Relaxed structures: amorphous SiO2/HfO2 with an oxide layer of 75% Al and 25% Ra

Each slab has the added oxide between SiO2 below and HfO2 above. Learned potentials melted, quenched and relaxed it. DFT then relaxed only its middle, for up to 12 steps.

A slab (Al6Hf24O107Ra2Si24), relaxed in r2SCAN:
163
Lattice="10.5 0 0 0 10.5 0 0 0 29" pbc="T T F"
O 6.974 1.133 5.303
O 1.548 0.157 5.528
O 4.211 0.313 5.484
O 9.504 0.503 5.494
O 8.792 3.213 5.493
Si 8.408 1.641 5.892
O 10.424 8.464 6.021
O 9.564 5.928 6.141
Si 5.689 0.572 6.154
Si 2.854 0.858 6.2
Si 0.152 10.073 6.187
O 3.076 2.492 6.275
Si 8.686 4.574 6.439
O 7.142 5.053 6.42
O 6.045 9.573 6.648
Si 9.586 7.378 6.918
O 4.683 4.481 7.037
O 8.088 7.968 7.018
O 5.433 1.809 7.191
Si 4.251 2.934 7.336
O 8.391 1.663 7.527
Si 5.97 5.375 7.484
O 5.741 6.997 7.563
Si 6.633 8.383 7.561
O 2.651 0.529 7.81
O 0.215 10.229 7.822
O 0.504 2.255 7.865
O 9.149 4.119 7.932
Si 9.465 2.589 8.329
Si 1.196 0.878 8.444
O 10.138 7.206 8.452
O 3.826 2.789 8.876
O 6.43 4.784 8.92
O 6.766 9.087 9.003
O 1.825 6.29 9.725
Si 0.483 7.209 9.845
O 9.418 2.358 9.892
O 1.036 0.709 10.046
O 7.64 6.845 9.967
O 1.133 8.669 10.218
Si 7.099 5.358 10.266
Si 7.228 8.361 10.348
Si 3.897 3.245 10.427
O 3.768 4.85 10.53
O 8.171 4.366 10.849
Si 2.797 6.046 11.01
O 8.408 9.261 10.952
O 10.169 6.683 11.132
Si 1.079 9.98 11.12
O 2.582 2.653 11.207
Si 9.203 3.201 11.239
O 5.167 2.712 11.277
O 3.663 7.405 11.328
O 6.079 8.325 11.449
O 6.062 5.49 11.503
O 10.416 3.921 11.945
O 2.393 0.032 11.988
O 8.557 2.088 12.187
Al 0.267 5.556 12.327
Si 4.789 7.98 12.315
O 10.459 9.779 12.28
Si 2.347 1.647 12.418
O 1.993 5.71 12.365
Si 8.925 9.312 12.477
Al 5.232 2.501 12.994
Si 5.918 5.459 13.071
O 8.51 7.876 13.147
O 4.577 9.234 13.252
O 3.749 1.552 13.364
O 1.132 1.853 13.384
O 8.172 10.368 13.444
O 5.121 6.805 13.461
Si 8.175 1.477 13.605
O 5.196 4.166 13.726
O 6.674 2.053 13.897
O 7.36 5.47 13.891
Al 3.432 10.3 13.947
O 9.913 5.878 13.999
Si 8.49 6.691 14.213
O 2.061 9.48 14.526
O 9.103 1.995 14.812
Al 0.374 2.163 14.925
O 0.765 3.795 15.329
Hf 6.678 3.764 15.614
Al 0.191 5.371 15.565
O 8.19 7.094 15.707
O 1.516 6.457 15.819
O 3.921 0.052 15.866
O 5.184 2.616 16.015
Ra 4.743 7.833 16.066
Al 2.124 10.179 16.065
O 1.181 1.165 16.159
Ra 3.187 4.271 16.231
O 6.026 5.189 16.74
O 7.587 3.216 17.202
O 9.97 5.67 17.187
Hf 4.862 1.233 17.442
O 2.127 9.066 17.435
O 6.791 0.285 17.54
Hf 1.14 7.051 17.664
O 10.047 2.935 17.806
Hf 8.297 7.016 17.79
O 6.583 8.039 17.85
O 9.919 8.21 17.813
O 9.892 0.432 17.944
O 3.055 1.949 17.911
O 3.146 6.589 17.852
Hf 8.268 1.582 18.232
Hf 1.096 1.671 18.276
O 5.786 2.342 18.893
Hf 6.534 4.151 18.948
O 4.636 10.217 18.919
O 8.176 5.444 19.046
O 1.23 5.486 19.115
Hf 10.021 4.301 19.226
Hf 6.578 9.485 19.204
Hf 2.873 9.349 19.35
O 4.721 4.815 19.36
Hf 9.93 9.526 19.369
O 1.305 0.128 19.586
O 8.165 0.162 19.722
Hf 3.222 5.934 19.688
O 8.258 8.148 19.748
O 8.258 2.97 19.779
O 1.281 8.023 19.778
O 0.985 2.916 19.856
O 4.282 7.796 19.875
O 2.906 4.117 21.446
O 6.418 4.115 21.448
O 9.914 4.117 21.449
O 2.91 9.365 21.441
O 6.418 9.365 21.443
O 9.913 9.366 21.442
O 2.908 1.588 21.64
O 6.414 1.587 21.638
O 9.911 1.589 21.643
O 2.912 6.837 21.641
O 6.41 6.835 21.637
O 9.91 6.836 21.641
Hf 1.16 2.704 21.932
Hf 4.661 2.702 21.925
Hf 8.163 2.706 21.93
Hf 1.16 7.951 21.923
Hf 4.662 7.952 21.926
Hf 8.161 7.953 21.924
Hf 2.91 0.113 23.027
Hf 6.413 0.116 23.028
Hf 9.911 0.113 23.029
Hf 2.909 5.365 23.032
Hf 6.411 5.368 23.032
Hf 9.91 5.366 23.035
O 1.163 4.07 23.408
O 4.658 4.071 23.396
O 8.166 4.071 23.407
O 1.163 9.316 23.398
O 4.662 9.32 23.396
O 8.164 9.32 23.399
O 1.16 1.259 23.458
O 4.662 1.261 23.45
O 8.16 1.263 23.457
O 1.159 6.513 23.456
O 4.662 6.513 23.458
O 8.157 6.514 23.455

A slab (Al6Hf24O107Ra2Si24), relaxed in r2SCAN:
163
Lattice="10.5 0 0 0 10.5 0 0 0 29" pbc="T T F"
O 3.003 5.303 5.317
O 2.218 7.992 5.351
O 0.328 6.162 5.55
O 0.389 10.054 5.588
O 3.007 0.001 5.88
O 3.948 2.685 5.871
Si 1.937 6.441 5.855
O 8.006 0.011 6.008
O 5.602 4.932 6.097
O 9.13 8.247 6.077
Si 1.809 9.397 6.113
Si 4.059 4.326 6.163
O 8.254 5.712 6.315
Si 9.542 6.713 6.428
Si 9.46 9.825 6.371
Si 3.913 1.186 6.59
O 5.473 0.71 6.746
Si 6.841 5.403 7.095
Si 6.946 0.243 7.252
O 2.064 6.485 7.481
O 3.537 4.511 7.644
O 1.465 8.93 7.676
O 6.519 6.773 7.918
O 9.767 10.467 7.861
O 3.166 1.264 8.035
O 10.076 6.903 7.955
O 6.835 9.361 8.122
O 7.665 1.368 8.203
O 7.048 4.171 8.15
Si 1.074 7.456 8.316
Si 9.141 1.09 8.878
Si 6.793 7.977 8.977
O 10.055 2.446 9.113
O 1.322 4.298 9.095
Si 2.962 4.46 9.154
Si 3.412 1.53 9.604
Si 7.397 4.357 9.727
O 9.003 4.671 9.68
O 3.728 3.135 9.797
Si 10.431 3.845 9.791
O 1.197 7.328 9.895
O 8.105 7.705 9.891
O 5.496 8.203 9.861
O 4.488 0.341 9.969
O 3.291 5.791 10.04
O 9.095 0.405 10.366
O 2.095 1.355 10.529
O 6.519 5.545 10.488
Si 4.617 9.332 10.592
O 6.996 3.095 10.702
O 3.211 8.555 10.705
Si 2.532 7.058 10.804
O 0.236 3.858 11.391
Si 8.652 7.41 11.389
O 9.712 6.243 11.711
Si 9.583 10.31 11.794
O 9.471 8.697 11.86
Si 6.096 6.093 11.988
O 5.401 9.522 12.004
Si 1.925 1.089 12.125
O 0.604 0.163 12.211
Si 7.045 3.362 12.319
O 2.188 6.744 12.327
Si 9.872 4.795 12.394
O 4.774 6.799 12.432
O 7.387 7.033 12.386
O 3.313 0.355 12.553
O 8.431 4.101 12.558
O 5.983 4.61 12.855
O 8.619 0.23 13
O 1.799 2.365 13.11
Si 4.502 10 13.241
O 6.677 2.217 13.309
Al 3.393 7.014 13.589
O 10.355 4.912 13.921
O 3.779 8.775 14.044
O 5.515 0.209 14.287
Hf 7.63 0.824 14.538
Al 2.648 2.502 14.625
Al 5.262 4.355 14.616
O 3.929 5.545 14.705
O 9.022 2.366 14.958
O 4.367 2.854 14.97
O 2.123 7.27 15.02
O 2.9 0.836 15.128
Al 10.429 3.583 15.063
Ra 9.46 7.627 15.216
O 1.735 3.857 15.391
Al 4.756 1.124 15.624
O 6.62 4.487 15.702
Al 2.434 5.629 15.707
Hf 2.568 9.303 15.772
O 0.633 9.756 15.874
O 7.904 9.851 15.911
O 6.474 1.663 16.3
Hf 7.865 3.237 16.53
O 9.864 3.974 16.664
O 4.281 10.215 16.671
O 1.905 6.069 17.321
O 9.189 1.138 17.603
O 9.467 6.28 17.621
O 4.294 7.369 17.814
Hf 0.335 10.393 17.78
O 2.025 1.016 17.855
O 2.071 8.958 17.872
Hf 7.571 10.054 17.942
Hf 0.466 4.912 18.167
O 7.316 8.065 18.174
O 7.764 3.418 18.485
O 2.388 3.86 18.478
O 9.488 9.114 18.552
Hf 3.749 10.196 18.611
O 5.716 9.78 18.767
Hf 2.571 7.211 19.065
Ra 5.207 3.765 19.199
Hf 8.904 7.234 19.207
Hf 5.553 7.706 19.28
Hf 9.001 2.126 19.414
Hf 1.872 2.276 19.425
O 0.078 3.45 19.486
O 0.483 6.349 19.697
O 7.592 0.755 19.755
O 0.266 0.875 19.783
O 3.719 1.295 19.81
O 3.972 6.058 19.895
O 7.2 6.267 19.852
O 3.709 8.711 19.916
O 2.071 2.199 21.502
O 5.569 2.2 21.498
O 9.07 2.202 21.499
O 2.072 7.447 21.485
O 9.078 7.448 21.483
O 5.575 7.451 21.484
O 2.075 4.918 21.685
O 5.573 4.921 21.677
O 9.074 4.92 21.683
O 2.073 10.172 21.689
O 5.572 10.174 21.693
O 9.075 10.174 21.687
Hf 0.323 0.788 21.981
Hf 3.822 0.789 21.985
Hf 7.324 0.789 21.982
Hf 0.325 6.035 21.965
Hf 3.824 6.037 21.964
Hf 7.324 6.038 21.963
Hf 2.074 3.453 23.083
Hf 5.573 3.456 23.078
Hf 9.072 3.454 23.081
Hf 2.073 8.696 23.073
Hf 5.574 8.698 23.075
Hf 9.075 8.697 23.07
O 0.323 7.399 23.441
O 3.827 7.404 23.436
O 7.326 7.405 23.436
O 0.319 2.154 23.456
O 3.825 2.158 23.459
O 7.321 2.16 23.454
O 0.324 4.597 23.499
O 3.825 4.602 23.499
O 7.32 4.603 23.497
O 0.323 9.841 23.503
O 3.82 9.845 23.508
O 7.326 9.846 23.503

A slab (Al6Hf24O107Ra2Si24), relaxed in r2SCAN:
163
Lattice="10.5 0 0 0 10.5 0 0 0 29" pbc="T T F"
O 5.545 3.432 5.439
O 0.218 3.483 5.435
O 7.656 1.917 5.508
O 2.867 2.865 5.473
O 0.972 0.906 5.571
O 0.403 8.743 5.628
O 8.999 10.304 5.628
O 10.279 6.094 5.745
O 8.203 4.44 5.844
Si 1.363 2.436 5.962
Si 7.058 3.302 6.056
Si 0.024 10.211 6.149
Si 9.795 4.607 6.195
O 2.228 7.192 6.158
Si 4.264 2.882 6.319
Si 7.805 0.562 6.373
Si 0.621 7.326 6.368
O 6.435 10.212 6.369
O 4.045 9.175 6.618
O 4.459 1.349 6.848
Si 3.308 7.849 7.166
Si 5.028 10.358 7.151
O 4.31 6.599 7.456
O 1.403 2.57 7.583
O 6.815 3.069 7.627
O 4.238 3.925 7.576
O 10.083 4.404 7.807
O 0.079 10.281 7.787
O 8.265 0.832 7.918
O 2.075 5.135 7.988
O 0.199 7.421 7.953
Si 3.682 5.298 8.21
Si 1.043 3.939 8.383
O 2.537 8.238 8.555
O 5.268 10.115 8.73
Si 9.358 0.05 8.839
O 8.63 9.08 9.015
Si 7.013 3.442 9.184
O 6.723 5.043 9.163
Si 1.205 7.55 9.251
O 5.922 2.415 9.827
O 4.018 5.756 9.759
O 1.12 3.524 9.917
O 8.69 6.703 10.007
O 8.333 3.366 10.184
Si 9.238 8.201 10.227
O 0.331 8.546 10.211
Si 7.23 6.075 10.303
O 1.415 6.324 10.262
Si 5.135 9.845 10.294
O 9.191 0.61 10.363
O 6.119 7.193 10.473
O 4.167 8.591 10.586
Si 4.524 6.967 10.753
O 3.636 3.056 10.853
O 6.61 10.072 10.857
O 4.303 0.57 11.146
Si 4.933 2.17 11.057
Si 2.013 2.918 11.149
O 1.734 1.338 11.262
Si 8.128 10.31 11.373
Si 8.57 4.148 11.637
O 8.719 8.826 11.642
O 7.331 5.239 11.695
Al 1.08 5.531 11.81
O 9.905 4.945 11.914
Al 2.681 0.311 12.269
O 1.767 3.96 12.331
O 4.146 6.631 12.253
O 5.78 2.348 12.407
O 7.967 0.656 12.711
O 8.212 3.199 12.901
Si 7.182 1.979 13.196
O 1.513 6.547 13.169
O 2.767 9.186 13.157
Al 3.035 7.344 13.413
O 2.243 0.937 13.853
Si 2.162 10 14.584
O 6.766 1.835 14.703
Ra 0.338 4.885 15.045
Ra 6.509 4.963 15
O 3.849 7.333 14.985
O 0.793 9.305 14.988
O 5.981 9.605 15.107
Al 7.046 0.349 15.616
Al 4.654 8.737 15.683
O 8.62 3.641 15.765
O 9.186 7.134 15.805
Al 9.807 8.795 15.761
O 3.29 9.964 15.77
O 8.673 10.144 15.82
O 7.052 1.061 17.282
O 4.822 8.306 17.413
O 2.022 1.699 17.542
O 4.661 5.012 17.537
O 2.141 5.066 17.467
O 7.364 5.276 17.482
O 4.5 1.675 17.622
O 9.937 5.091 17.643
O 10.088 8.789 17.565
O 9.683 1.631 17.74
Hf 8.657 3.451 17.664
O 2.31 8.555 17.74
O 7.516 8.568 17.716
Hf 8.636 6.852 17.833
Hf 3.334 6.779 17.945
Hf 3.19 10.497 17.874
Hf 3.312 3.351 18.036
Hf 8.594 10.337 18.002
Hf 5.952 1.5 19.038
O 7.057 3.236 18.979
Hf 0.643 1.656 19.137
Hf 6.024 5.076 19.082
Hf 6.053 8.541 19.121
Hf 0.75 5.084 19.162
Hf 0.832 8.604 19.169
O 1.895 3.372 19.443
O 1.912 6.775 19.4
O 7.118 6.798 19.416
O 4.563 10.266 19.428
O 1.839 10.431 19.355
O 4.581 6.812 19.54
O 9.88 6.913 19.511
O 7.122 10.345 19.482
O 4.594 3.368 19.602
O 9.869 3.403 19.586
O 9.877 10.327 19.623
O 0.493 1.594 21.244
O 5.742 1.593 21.242
O 0.495 5.095 21.245
O 5.745 5.096 21.245
O 0.494 8.594 21.244
O 5.744 8.594 21.245
O 3.215 1.592 21.439
O 8.466 1.592 21.438
O 3.215 5.09 21.439
O 8.467 5.091 21.44
O 3.216 8.589 21.44
O 8.466 8.591 21.44
Hf 4.33 3.341 21.727
Hf 9.581 3.34 21.728
Hf 4.331 6.841 21.729
Hf 9.58 6.842 21.728
Hf 4.329 10.341 21.727
Hf 9.58 10.341 21.727
Hf 1.744 1.59 22.828
Hf 6.993 1.59 22.828
Hf 1.744 5.089 22.83
Hf 6.995 5.089 22.829
Hf 1.744 8.588 22.829
Hf 6.994 8.589 22.828
O 0.448 3.343 23.202
O 5.698 3.344 23.2
O 0.447 6.845 23.204
O 5.697 6.844 23.203
O 0.448 10.343 23.201
O 5.697 10.345 23.201
O 2.89 3.34 23.253
O 8.14 3.339 23.252
O 2.889 6.837 23.252
O 8.139 6.839 23.252
O 2.889 10.339 23.25
O 8.139 10.339 23.25

A slab (Al6Hf24O107Ra2Si24), relaxed in r2SCAN:
163
Lattice="10.5 0 0 0 10.5 0 0 0 29" pbc="T T F"
O 1.528 5.65 5.334
O 10.086 7.745 5.433
O 2.357 2.89 5.535
O 7.409 8.107 5.521
O 4.692 8.739 5.474
O 2.846 0.21 5.582
O 0.362 1.265 5.609
O 3.949 4.829 5.958
Si 0.961 7.053 6.015
O 2.122 8.178 5.953
O 8.904 10.155 6.002
Si 1.901 1.433 6.097
Si 2.369 4.428 6.088
O 8.444 2.309 6.234
O 6.804 4.389 6.247
Si 8.849 8.543 6.154
Si 3.306 9.261 6.181
Si 5.981 8.136 6.285
Si 9.491 1.085 6.454
Si 5.364 5.053 6.728
O 5.612 6.641 6.768
Si 8.04 3.655 7.058
O 9.398 4.539 7.309
O 1.598 4.3 7.544
O 0.579 6.617 7.532
O 6.166 9.104 7.592
O 1.927 1.31 7.73
O 8.875 8.168 7.728
O 3.611 9.394 7.78
O 9.86 1.13 8.041
Si 0.256 5.11 8.047
O 5.057 4.369 8.159
O 7.438 3.297 8.535
Si 4.966 9.235 8.671
Si 0.757 1.27 8.846
O 5.276 0.245 9.177
Si 6.269 4.213 9.273
Si 8.692 8.674 9.298
O 1.022 10.115 9.305
O 0.375 5.111 9.649
O 6.965 5.551 9.824
O 7.375 7.961 9.874
O 4.555 8.318 9.918
O 8.384 10.176 9.916
O 1.907 7.273 10.006
O 10.004 8.112 10.019
O 0.789 2.171 10.152
Si 1.005 8.72 10.195
O 2.854 4.575 10.545
Si 1.613 5.748 10.534
Si 5.262 0.861 10.629
O 5.468 3.784 10.601
O 3.966 1.852 10.752
Si 7.083 6.768 10.894
O 6.744 1.435 11.026
Si 3.947 3.476 11.075
Si 8.054 0.451 11.319
Si 4.691 8.422 11.553
O 9.4 1.217 11.732
Si 0.348 1.954 11.736
O 1.266 9.202 11.669
O 5.242 10.058 11.684
O 5.8 7.241 11.797
O 8.278 6.522 11.946
O 1.112 5.838 12.066
O 0.028 3.442 12.272
O 3.521 8.378 12.594
O 1.48 1.286 12.652
O 4.084 3.545 12.701
O 7.557 10.165 12.709
Si 0.491 4.754 13.089
Hf 2.14 9.883 13.287
Al 5.79 0.353 13.458
O 7.034 4.899 13.536
Si 8.218 5.992 13.491
Al 5.754 3.759 13.621
O 3.987 0.343 13.697
O 9.673 5.32 13.836
O 6.156 2.089 13.927
O 0.199 9.72 14.013
O 1.598 4.304 14.175
Al 3.148 3.55 14.297
Hf 8.88 9.607 14.405
O 8.084 7.262 14.526
O 4.577 4.498 14.787
O 8.618 0.946 15.024
O 6.009 10.382 15.186
O 2.988 2.203 15.385
O 2.473 9.568 15.456
Hf 4.008 0.506 15.775
Ra 0.284 2.296 15.816
Hf 6.951 1.595 16.054
Al 5.356 4.823 16.27
O 9.168 8.909 16.258
O 6.682 3.588 16.364
Hf 8.147 7.025 16.698
O 6.335 6.165 16.885
O 5.23 1.464 17.135
O 9.095 5.454 17.229
Hf 2.008 9.159 17.409
O 0.744 0.267 17.737
O 8.046 0.839 17.67
O 4.417 4.577 17.706
O 3.66 10.237 17.705
O 1.28 5.09 17.97
Hf 9.283 9.601 18.199
O 2.747 7.608 18.292
O 7.912 8.18 18.321
O 0.143 2.835 18.432
Hf 6.591 4.431 18.548
Al 9.946 4.47 18.495
O 0.309 8.308 18.49
Al 2.863 4.39 18.552
O 2.836 2.636 18.925
O 8.332 3.534 18.947
Hf 4.436 1.263 19.154
Ra 5.252 7.954 19.29
Hf 1.095 1.453 19.413
O 5.946 2.74 19.359
Hf 1.204 6.623 19.389
Hf 7.746 1.679 19.526
O 6.188 0.274 19.836
O 9.609 0.439 19.838
O 2.745 0.281 19.941
O 10.034 5.544 19.875
O 6.283 5.62 19.933
O 2.784 5.446 19.96
O 1.009 1.563 21.561
O 4.51 1.562 21.563
O 8.012 1.564 21.562
O 1.012 6.811 21.561
O 4.511 6.812 21.558
O 8.01 6.814 21.56
O 1.014 4.285 21.757
O 4.512 4.285 21.758
O 8.012 4.287 21.756
O 1.016 9.536 21.759
O 4.513 9.535 21.758
O 8.012 9.537 21.757
Hf 9.764 0.15 22.045
Hf 2.765 0.15 22.048
Hf 6.263 0.151 22.047
Hf 2.763 5.4 22.045
Hf 6.263 5.4 22.044
Hf 9.763 5.4 22.043
Hf 1.013 2.813 23.146
Hf 4.513 2.815 23.147
Hf 8.013 2.815 23.146
Hf 1.014 8.063 23.145
Hf 4.512 8.062 23.145
Hf 8.011 8.064 23.145
O 2.761 1.522 23.517
O 6.262 1.522 23.517
O 9.763 1.518 23.518
O 2.765 6.771 23.515
O 6.261 6.771 23.515
O 9.761 6.768 23.515
O 2.763 3.963 23.575
O 6.263 3.962 23.572
O 9.763 3.959 23.568
O 2.763 9.212 23.577
O 6.262 9.211 23.573
O 9.763 9.208 23.568

A slab (Al6Hf24O107Ra2Si24), relaxed in r2SCAN:
163
Lattice="10.5 0 0 0 10.5 0 0 0 29" pbc="T T F"
O 2.196 9.582 5.264
O 3.457 1.497 5.404
O 4.907 9.695 5.423
O 2.229 6.995 5.55
O 3.56 4.339 5.647
O 10.252 8.343 5.78
Si 3.481 10.419 5.835
Si 1.383 8.343 5.983
O 7.583 8.795 6.035
Si 3.714 2.834 6.334
Si 2.72 5.62 6.313
O 10.402 2.577 6.544
Si 6.082 9.27 6.5
O 9.355 0.16 6.62
O 1.267 4.969 6.634
Si 9.071 9.065 6.691
O 5.261 2.635 6.854
O 6.335 0.138 7.315
Si 0.986 3.529 7.308
Si 9.438 1.567 7.4
O 2.467 2.821 7.431
O 5.471 8.047 7.363
O 3.37 10.364 7.475
O 7.912 2.169 7.553
O 3.667 6.087 7.56
O 1.453 8.596 7.589
Si 6.341 1.71 7.67
O 9.073 8.654 8.279
Si 4.519 7.212 8.372
Si 2.511 9.425 8.493
O 0.241 3.894 8.681
O 10.253 1.353 8.794
O 9.43 6.233 9.02
O 3.45 8.221 9.083
O 5.814 1.834 9.199
O 5.275 6.306 9.453
O 1.819 10.42 9.524
Si 9.424 7.764 9.573
Si 10.239 4.97 9.736
Si 0.636 0.923 10.051
O 0.275 8.083 10.443
O 1.032 5.396 10.611
Si 5.373 1.561 10.709
O 9.179 4.256 10.713
O 8.238 8.03 10.664
O 4.327 0.311 10.831
O 1.175 2.154 10.888
O 6.731 4.811 11.016
Si 5.545 5.892 10.97
O 10.342 10.495 11.128
O 4.611 2.851 11.341
O 6.74 1.328 11.55
O 5.98 7.266 11.701
Si 0.523 9.131 11.686
Si 8.128 4.634 11.857
O 4.336 5.334 11.878
Si 7.529 7.531 12.011
O 2.143 9.333 12.009
Si 1.287 5.279 12.212
Si 3.451 10.383 12.157
Si 4.015 3.851 12.435
O 2.361 3.92 12.464
Al 1.56 2.242 12.572
O 8.231 6.151 12.571
O 1.96 6.647 12.71
O 7.941 3.376 12.849
O 2.939 1.211 12.881
Si 7.473 1.81 12.916
O 4.469 9.485 13.025
O 0.041 4.861 13.069
O 10.203 8.789 13.058
O 7.396 8.689 13.177
O 8.602 0.78 13.331
Al 8.854 9.666 13.827
O 0.575 2.101 13.952
O 4.431 3.541 13.973
Hf 3.042 7.766 13.995
Al 5.756 8.874 14.022
O 6.338 1.746 14.081
O 4.968 7.359 14.376
Si 5.472 2.758 14.974
Ra 10.287 6.552 14.964
O 2.627 9.503 14.992
O 2.462 6.717 15.455
O 8.566 9.24 15.48
O 5.777 9.729 15.569
O 6.342 3.924 15.658
Hf 0.233 2.43 15.783
O 9.441 3.994 15.87
O 4.841 1.783 16.156
Hf 3.517 0.063 16.271
O 9.451 1.212 16.546
Al 7.841 4.192 16.493
Al 7.278 9.795 16.502
O 1.989 1.532 16.584
Ra 4.791 6.456 16.779
O 7.765 5.828 17.121
O 3.881 9.075 17.592
O 7.114 0.59 17.8
O 10.387 8.079 17.917
O 7.291 8.542 17.857
O 0.396 3.057 18.042
O 7.468 3.179 18.002
O 4.051 3.488 18.037
Hf 5.369 1.899 18.325
Hf 8.731 7.162 18.279
Hf 9.13 1.623 18.442
Al 1.895 1.856 18.396
O 3.48 0.927 18.544
O 0.662 0.62 18.844
O 2.051 5.438 19.365
O 5.619 5.476 19.429
O 9.142 5.456 19.411
Hf 0.189 9.322 19.504
Hf 3.872 9.539 19.513
Hf 0.421 4.334 19.61
Hf 7.286 4.407 19.632
Hf 7.079 9.65 19.578
O 8.897 0.082 19.672
O 5.512 0.381 19.747
Hf 3.809 4.496 19.651
O 2.064 2.898 20.005
O 5.469 8.341 20.03
O 2.045 8.653 19.995
O 5.652 2.991 20.053
O 9.064 2.962 20.08
O 8.874 8.126 20.067
O 3.776 4.149 21.705
O 0.277 4.15 21.704
O 7.278 4.151 21.704
O 0.277 9.399 21.686
O 3.773 9.398 21.685
O 7.276 9.398 21.688
O 0.278 1.627 21.895
O 3.781 1.625 21.894
O 7.28 1.627 21.896
O 0.277 6.872 21.887
O 3.778 6.873 21.888
O 7.278 6.872 21.887
Hf 2.03 2.741 22.19
Hf 5.529 2.741 22.191
Hf 9.028 2.743 22.19
Hf 2.028 7.99 22.17
Hf 5.528 7.989 22.17
Hf 9.028 7.988 22.17
Hf 0.279 0.152 23.273
Hf 3.779 0.151 23.273
Hf 7.28 0.152 23.275
Hf 0.278 5.408 23.283
Hf 3.777 5.41 23.284
Hf 7.277 5.409 23.285
O 2.029 9.364 23.639
O 5.526 9.364 23.637
O 9.031 9.362 23.638
O 2.029 1.302 23.71
O 5.531 1.302 23.712
O 9.029 1.301 23.712
O 2.026 4.117 23.659
O 5.528 4.117 23.659
O 9.026 4.117 23.659
O 2.027 6.558 23.703
O 5.527 6.559 23.706
O 9.027 6.558 23.705

A slab (Al6Hf24O107Ra2Si24), relaxed in r2SCAN:
163
Lattice="10.5 0 0 0 10.5 0 0 0 29" pbc="T T F"
O 2.8 1.732 5.213
O 3.78 4.45 5.306
O 2.109 9.531 5.446
O 5.702 6.305 5.561
O 2.849 6.98 5.638
Si 3.501 2.99 5.995
Si 4.111 5.93 5.957
O 8.087 7.658 6.031
Si 2.239 0.499 6.144
O 0.204 7.961 6.343
Si 1.842 8.138 6.287
O 8.111 5.045 6.434
Si 7.133 6.383 6.433
O 4.866 2.257 6.485
O 9.102 10.183 6.549
O 0.777 1.049 6.57
Si 9.228 8.556 6.801
O 8.94 2.442 6.858
Si 9.775 1.052 7.158
O 2.535 3.349 7.26
O 3.264 0.193 7.425
Si 8.142 3.76 7.459
O 4.159 5.885 7.581
O 6.579 3.515 7.737
O 2.259 8.384 7.856
Si 5.511 2.351 7.96
O 6.653 6.576 7.975
O 4.837 8.443 7.989
Si 3.508 9.333 8.319
Si 5.133 6.892 8.424
O 8.918 8.432 8.391
O 6.283 1.079 8.605
O 9.939 0.973 8.778
Si 2.794 3.078 8.829
O 4.367 2.756 9.028
O 8.663 4.085 8.97
O 1.892 1.821 9.241
Si 0.568 1.181 9.864
O 2.499 4.263 9.89
O 3.456 9.491 9.897
O 4.939 6.554 9.987
Si 8.427 8.647 9.954
Si 6.995 0.968 10.075
O 8.048 10.235 10.17
O 7.04 7.906 10.364
O 0.935 10.205 10.396
O 7.614 2.412 10.469
Si 8.096 3.994 10.54
O 7.106 5.29 10.777
O 5.726 0.668 11.02
Si 6.234 6.646 10.974
Si 2.36 9.858 11.019
O 0.036 2.045 11.077
O 9.464 8.026 11.061
O 9.45 4.34 11.474
Si 2.791 4.535 11.469
O 3.042 0.647 11.732
O 2.722 6.141 11.658
Si 4.608 0.436 12.113
Si 0.04 3.27 12.102
O 4.174 3.999 12.068
O 2.124 8.68 12.054
O 1.509 3.922 12.297
O 5.703 7 12.495
Al 9.644 7.089 12.49
O 4.7 9.41 12.61
O 7.142 3.563 12.686
Si 2.192 7.225 12.696
Al 5.457 3.35 13.013
O 4.86 1.573 13.239
O 0.708 6.875 13.181
O 10.077 2.659 13.518
Si 4.981 8.083 13.491
O 8.443 7.037 13.711
O 3.409 7.378 13.89
O 7.434 1.037 14.133
Hf 8.245 2.932 14.29
Al 5.843 1.34 14.709
O 5.869 3.116 14.804
O 5.634 8.631 14.835
O 9.076 4.747 14.89
Si 8.167 6.069 15.047
O 6.642 5.617 15.257
O 3.96 4.952 15.402
Ra 8.368 9.528 15.492
Al 3.248 6.489 15.654
Al 5.535 4.445 15.945
O 5.164 0.566 16.035
Ra 0.968 3.56 16.043
O 8.701 2.283 16.199
O 1.591 6.377 16.181
O 8.588 7.008 16.319
Al 4.906 9.323 16.495
O 4.045 7.709 16.619
O 5.785 3.556 17.477
O 6.179 8.75 17.636
O 9.656 10.404 17.714
O 3.779 10.232 17.759
O 10.09 5.324 17.976
O 3.322 5.504 18.042
Hf 4.795 1.639 18.139
Hf 8.695 1.641 18.06
O 6.753 0.865 18.181
O 3.039 2.669 18.16
O 6.604 6.024 18.192
Hf 1.415 6.484 18.156
Hf 8.559 6.786 18.328
O 10.492 2.578 18.518
Hf 4.815 7.054 18.461
O 10.456 7.814 18.599
O 2.674 7.809 18.982
O 8.137 3.147 19.349
Hf 6.507 4.312 19.401
Hf 6.615 9.719 19.446
Hf 3.318 4.126 19.497
O 8.185 8.396 19.453
Hf 10.024 9.58 19.484
Hf 9.975 4.119 19.578
Hf 3.189 9.607 19.562
O 5.019 2.992 19.787
O 1.401 5.122 19.868
O 4.995 8.412 19.87
O 4.831 0.438 19.97
O 8.466 0.365 20.031
O 4.853 5.563 20.027
O 8.414 5.556 20.006
O 1.356 10.436 19.953
O 3.137 4.34 21.663
O 6.637 4.339 21.665
O 10.136 4.341 21.666
O 3.137 9.589 21.663
O 6.636 9.59 21.664
O 10.135 9.591 21.662
O 3.137 1.616 21.859
O 6.637 1.617 21.861
O 10.136 1.617 21.86
O 3.137 6.867 21.861
O 6.638 6.866 21.86
O 10.138 6.869 21.857
Hf 1.386 0.504 22.145
Hf 4.887 0.504 22.148
Hf 8.385 0.505 22.147
Hf 1.386 5.755 22.148
Hf 4.887 5.754 22.148
Hf 8.387 5.754 22.148
Hf 3.137 3.09 23.246
Hf 6.637 3.091 23.248
Hf 10.137 3.09 23.248
Hf 3.137 8.34 23.248
Hf 6.638 8.339 23.247
Hf 10.137 8.339 23.246
O 1.39 4.385 23.62
O 4.883 4.385 23.621
O 8.383 4.386 23.622
O 1.385 9.635 23.619
O 4.886 9.634 23.621
O 8.385 9.634 23.62
O 1.386 1.944 23.671
O 4.887 1.944 23.672
O 8.387 1.946 23.673
O 1.386 7.194 23.673
O 4.888 7.194 23.672
O 8.389 7.194 23.673
